Relaxed structures from a DFT study of the etch step (*O)3SiF + FNO(g) → (*O)2SiF2 + *ONO (FNO breaking the Si-O back bond) on amorphous SiO2 with 4.1 OH per nm²

They can include metastable forms, forms that only their symmetry keeps from distorting, and reference structures, such as a clean host or a free molecule. Many lattices were held, and may come from another functional. Learned potentials proposed many of the starting structures, and made any amorphous part.

A slab (2 F, 11 H, 1 N, 60 O and 29 Si atoms), relaxed in r2SCAN+rVV10 with the first 34 atoms held:
103
Lattice="12.0481 0 0 -0.1842 12.0409 0 0 0 25" pbc="T T F"
H 6.495 8.504 6
H 1.397 2.37 6.221
H 5.891 4.253 6.189
H 11.44 11.547 6.235
O 0.269 11.591 6.618
O 0.771 2.226 6.933
O 8.161 3.645 7.092
H 10.633 4.226 7.212
Si 6.606 3.958 7.436
Si 6.571 8.685 7.449
Si 0.771 0.764 7.654
O 7.192 10.182 7.744
H 2.94 4.14 7.884
Si 9.444 3.98 8.027
O 5.941 2.668 8.148
O 7.549 7.546 8.092
O 5.076 8.57 8.086
O 2.237 0.405 8.21
O 6.488 5.182 8.481
O 9.145 0.083 8.704
O 11.695 0.874 8.784
O 9.067 5.368 8.81
O 3.884 10.753 8.875
O 9.703 2.679 8.951
Si 7.654 6.183 8.968
Si 7.948 10.878 9.001
Si 3.326 0.06 9.347
Si 10.2 1.178 9.301
Si 4.285 9.267 9.312
O 8.806 9.659 9.647
O 2.968 8.441 9.835
O 6.863 11.426 10.101
O 5.329 9.28 10.562
O 2.308 11.819 10.685
Si 2.925 4.269 9.349
O 2.95 5.867 9.49
Si 5.334 2.527 9.639
O 4.484 1.149 9.662
O 4.295 3.702 9.996
O 1.693 3.58 10.185
O 7.355 6.479 10.527
Si 2.859 7.022 10.588
O 6.583 2.711 10.652
O 10.246 1.034 10.905
Si 9.299 9.548 11.192
O 1.451 6.798 11.358
O 10.859 9.875 11.37
O 4.169 7.026 11.561
Si 1.272 3.245 11.731
Si 7.161 11.526 11.717
O 11.713 3.044 11.812
O 8.996 8.08 11.774
O 9.03 3.113 11.926
Si 4.984 8.404 11.913
Si 7.496 2.559 11.977
Si 7.698 7.139 11.955
O 8.47 10.646 12.031
Si 10.367 2.172 12.059
Si 2.06 0.277 12.153
O 7.643 0.981 12.201
O 2.052 1.904 12.243
O 0.369 11.787 12.312
O 6.421 7.986 12.514
O 1.694 4.525 12.666
Si 11.662 10.406 12.666
Si 1.222 6.082 12.797
O 6.033 11.017 12.765
O 3.997 9.227 12.888
N 5.462 4.091 12.999
O 0.646 9.221 13.046
O 8.03 6.021 13.058
O 6.764 3.266 13.271
O 2.813 11.615 13.275
O 11.75 6.144 13.367
O 10.399 1.441 13.491
O 2.055 7.043 13.836
O 10.69 10.832 13.895
O 5.126 4.613 13.959
Si 3.449 10.295 13.98
Si 1.309 8.434 14.306
Si 6.195 10.896 14.401
Si 10.764 0.283 14.558
Si 8.354 6.067 14.648
H 7.88 3.907 14.947
Si 11.324 6.572 14.905
O 9.745 6.847 14.932
H 7.007 8.777 14.861
O 2.373 9.49 14.915
O 7.177 9.733 14.901
O 4.668 10.744 14.929
O 7.009 0.221 15.001
O 0.127 0.719 15.23
O 8.477 4.594 15.269
O 7.138 6.964 15.297
O 0.11 7.941 15.284
O 9.601 0.21 15.676
H 0.416 0.252 16.017
O 11.647 5.4 15.97
Si 8.107 0.561 16.119
H 0.505 5.251 16.248
H 7.068 6.943 16.256
F 7.976 2.1 16.422
F 7.615 11.844 17.462

A slab (2 F, 11 H, 1 N, 60 O and 29 Si atoms), relaxed in r2SCAN+rVV10 with the first 34 atoms held:
103
Lattice="12.0481 0 0 -0.1842 12.0409 0 0 0 25" pbc="T T F"
H 6.495 8.504 6
H 1.397 2.37 6.221
H 5.891 4.253 6.189
H 11.44 11.547 6.235
O 0.269 11.591 6.618
O 0.771 2.226 6.933
O 8.161 3.645 7.092
H 10.633 4.226 7.212
Si 6.606 3.958 7.436
Si 6.571 8.685 7.449
Si 0.771 0.764 7.654
O 7.192 10.182 7.744
H 2.94 4.14 7.884
Si 9.444 3.98 8.027
O 5.941 2.668 8.148
O 7.549 7.546 8.092
O 5.076 8.57 8.086
O 2.237 0.405 8.21
O 6.488 5.182 8.481
O 9.145 0.083 8.704
O 11.695 0.874 8.784
O 9.067 5.368 8.81
O 3.884 10.753 8.875
O 9.703 2.679 8.951
Si 7.654 6.183 8.968
Si 7.948 10.878 9.001
Si 3.326 0.06 9.347
Si 10.2 1.178 9.301
Si 4.285 9.267 9.312
O 8.806 9.659 9.647
O 2.968 8.441 9.835
O 6.863 11.426 10.101
O 5.329 9.28 10.562
O 2.308 11.819 10.685
Si 2.936 4.267 9.352
O 2.962 5.865 9.491
Si 5.34 2.521 9.641
O 4.484 1.149 9.66
O 4.306 3.702 10.007
O 1.703 3.578 10.186
O 7.353 6.476 10.526
O 6.596 2.691 10.649
Si 2.865 7.021 10.587
O 10.245 1.043 10.906
Si 9.297 9.538 11.191
O 1.454 6.796 11.351
O 10.854 9.88 11.372
O 4.171 7.029 11.562
Si 1.277 3.246 11.731
Si 7.161 11.517 11.715
O 11.716 3.051 11.809
O 9.006 8.065 11.764
O 9.031 3.125 11.941
Si 4.989 8.404 11.914
Si 7.511 2.543 11.972
Si 7.7 7.133 11.955
O 8.454 10.619 12.038
Si 10.371 2.179 12.062
Si 2.058 0.276 12.152
O 7.673 0.967 12.189
O 2.05 1.903 12.247
O 0.368 11.787 12.313
O 6.43 7.996 12.511
O 1.698 4.525 12.666
Si 11.658 10.407 12.668
Si 1.224 6.082 12.791
O 6.02 11.037 12.763
O 4.005 9.226 12.894
O 0.639 9.221 13.049
O 8.038 6.025 13.064
O 6.75 3.23 13.269
O 2.81 11.614 13.275
N 5.288 2.718 13.389
O 11.751 6.143 13.358
O 10.406 1.447 13.493
O 2.055 7.043 13.831
O 10.684 10.836 13.895
Si 3.444 10.293 13.98
O 4.8 3.135 14.337
Si 1.304 8.43 14.306
Si 6.182 10.915 14.399
Si 10.754 0.284 14.561
Si 8.346 6.068 14.655
H 7.027 8.806 14.848
H 7.816 3.929 14.912
Si 11.335 6.551 14.904
O 2.37 9.486 14.914
O 7.176 9.766 14.902
O 4.659 10.755 14.932
O 6.98 0.251 14.997
O 9.756 6.81 14.957
O 0.111 0.716 15.25
O 8.42 4.591 15.274
O 7.16 7.007 15.3
O 0.11 7.928 15.283
O 9.577 0.211 15.664
O 11.686 5.37 15.95
H 0.389 0.251 16.042
Si 8.088 0.558 16.12
H 0.555 5.178 16.157
H 7.126 7.038 16.261
F 7.961 2.09 16.455
F 7.592 11.81 17.444

A slab (2 F, 11 H, 1 N, 60 O and 29 Si atoms), relaxed in r2SCAN+rVV10 with the first 34 atoms held:
103
Lattice="12.0481 0 0 -0.1842 12.0409 0 0 0 25" pbc="T T F"
H 6.495 8.504 6
H 1.397 2.37 6.221
H 5.891 4.253 6.189
H 11.44 11.547 6.235
O 0.269 11.591 6.618
O 0.771 2.226 6.933
O 8.161 3.645 7.092
H 10.633 4.226 7.212
Si 6.606 3.958 7.436
Si 6.571 8.685 7.449
Si 0.771 0.764 7.654
O 7.192 10.182 7.744
H 2.94 4.14 7.884
Si 9.444 3.98 8.027
O 5.941 2.668 8.148
O 7.549 7.546 8.092
O 5.076 8.57 8.086
O 2.237 0.405 8.21
O 6.488 5.182 8.481
O 9.145 0.083 8.704
O 11.695 0.874 8.784
O 9.067 5.368 8.81
O 3.884 10.753 8.875
O 9.703 2.679 8.951
Si 7.654 6.183 8.968
Si 7.948 10.878 9.001
Si 3.326 0.06 9.347
Si 10.2 1.178 9.301
Si 4.285 9.267 9.312
O 8.806 9.659 9.647
O 2.968 8.441 9.835
O 6.863 11.426 10.101
O 5.329 9.28 10.562
O 2.308 11.819 10.685
Si 2.932 4.27 9.349
O 2.957 5.869 9.487
Si 5.337 2.525 9.641
O 4.484 1.148 9.662
O 4.304 3.705 9.996
O 1.705 3.578 10.188
O 7.344 6.472 10.522
Si 2.857 7.02 10.588
O 6.584 2.691 10.661
O 10.251 1.03 10.906
Si 9.284 9.531 11.194
O 1.451 6.794 11.354
O 10.837 9.89 11.384
O 4.169 7.024 11.561
Si 1.28 3.249 11.735
Si 7.159 11.542 11.709
O 11.72 3.041 11.801
O 8.996 8.059 11.766
O 9.041 3.126 11.908
Si 4.987 8.398 11.911
Si 10.371 2.181 12.049
Si 7.509 2.564 11.984
Si 7.691 7.118 11.953
O 8.416 10.591 12.061
Si 2.067 0.276 12.157
O 7.705 0.981 12.19
O 2.055 1.903 12.247
O 0.375 11.784 12.335
O 6.427 7.991 12.505
O 1.68 4.531 12.669
Si 11.656 10.406 12.676
Si 1.212 6.089 12.803
O 5.999 11.099 12.754
O 4.01 9.233 12.886
N 5.47 4.087 13.036
O 8.006 6.001 13.056
O 0.627 9.222 13.066
O 6.788 3.243 13.287
O 11.736 6.187 13.35
O 2.826 11.614 13.278
O 10.401 1.462 13.492
O 2.059 7.054 13.824
O 10.657 10.839 13.89
O 5.133 4.57 14.01
Si 3.448 10.285 13.982
Si 1.308 8.425 14.319
Si 6.16 10.978 14.381
H 8.028 9.748 14.491
Si 10.731 0.291 14.553
Si 8.349 6.172 14.649
O 9.692 7.09 14.769
O 7.122 9.74 14.829
Si 11.244 6.647 14.863
O 2.371 9.492 14.915
O 4.674 10.721 14.942
O 6.921 0.313 15.007
H 8.153 3.978 15.157
O 0.063 0.718 15.283
O 8.743 4.733 15.269
H 6.927 7.785 15.289
O 0.114 7.937 15.299
O 7.118 6.847 15.436
O 9.509 0.188 15.614
O 11.479 5.466 15.934
H 0.371 0.206 16.035
H 10.745 4.841 16.011
Si 8.064 0.699 16.064
F 8.053 2.268 16.207
F 7.739 0.104 17.477

A slab (2 F, 11 H, 1 N, 60 O and 29 Si atoms), relaxed in r2SCAN+rVV10 with the first 34 atoms held:
103
Lattice="12.0481 0 0 -0.1842 12.0409 0 0 0 25" pbc="T T F"
H 6.495 8.504 6
H 1.397 2.37 6.221
H 5.891 4.253 6.189
H 11.44 11.547 6.236
O 0.269 11.59 6.618
O 0.771 2.226 6.933
O 8.161 3.645 7.092
H 10.634 4.226 7.212
Si 6.606 3.958 7.436
Si 6.571 8.685 7.449
Si 0.771 0.764 7.654
O 7.192 10.182 7.744
H 2.94 4.14 7.884
Si 9.444 3.98 8.027
O 5.941 2.668 8.148
O 7.549 7.546 8.092
O 5.076 8.57 8.086
O 2.237 0.405 8.21
O 6.488 5.182 8.481
O 9.145 0.083 8.704
O 11.695 0.874 8.784
O 9.067 5.368 8.81
O 3.884 10.753 8.875
O 9.703 2.679 8.951
Si 7.654 6.183 8.968
Si 7.948 10.878 9
Si 3.326 0.06 9.346
Si 10.2 1.178 9.301
Si 4.285 9.267 9.312
O 8.806 9.659 9.647
O 2.968 8.441 9.835
O 6.863 11.426 10.101
O 5.329 9.28 10.562
O 2.308 11.819 10.685
Si 2.942 4.271 9.353
O 2.964 5.869 9.491
Si 5.341 2.521 9.643
O 4.482 1.149 9.661
O 4.315 3.707 10.006
O 1.716 3.577 10.191
O 7.343 6.469 10.521
Si 2.86 7.021 10.592
O 6.595 2.673 10.656
O 10.253 1.038 10.907
Si 9.282 9.523 11.193
O 1.452 6.795 11.356
O 10.832 9.896 11.385
O 4.171 7.028 11.564
Si 1.285 3.252 11.737
Si 7.159 11.535 11.707
O 11.724 3.051 11.798
O 9.003 8.047 11.755
O 9.044 3.137 11.918
Si 4.993 8.398 11.914
Si 7.525 2.553 11.974
Si 7.693 7.112 11.953
Si 10.378 2.188 12.05
O 8.402 10.57 12.065
Si 2.067 0.277 12.157
O 7.729 0.972 12.181
O 2.053 1.904 12.251
O 0.374 11.786 12.338
O 6.437 7.999 12.502
O 1.683 4.533 12.673
Si 11.651 10.411 12.677
Si 1.213 6.092 12.806
O 5.987 11.121 12.751
O 4.02 9.233 12.894
O 8.015 6.003 13.06
O 0.621 9.226 13.069
O 6.791 3.24 13.276
O 2.826 11.615 13.276
N 5.284 2.868 13.368
O 11.738 6.185 13.358
O 10.409 1.47 13.493
O 2.059 7.059 13.824
O 10.649 10.846 13.889
Si 3.448 10.287 13.982
O 4.829 3.304 14.322
Si 1.307 8.429 14.32
Si 6.151 11.004 14.377
H 8.03 9.788 14.478
Si 10.721 0.296 14.555
Si 8.343 6.188 14.651
O 9.692 7.102 14.767
O 7.129 9.782 14.829
Si 11.241 6.654 14.867
O 2.372 9.494 14.915
O 4.669 10.735 14.943
O 6.893 0.354 14.996
H 8.14 4.006 15.204
O 0.042 0.717 15.305
O 8.738 4.756 15.292
H 6.928 7.811 15.281
O 0.115 7.942 15.302
O 7.118 6.875 15.436
O 9.483 0.196 15.599
O 11.466 5.478 15.946
H 10.719 4.868 16.026
H 0.323 0.228 16.082
Si 8.044 0.713 16.059
F 8.039 2.281 16.22
F 7.714 0.1 17.463
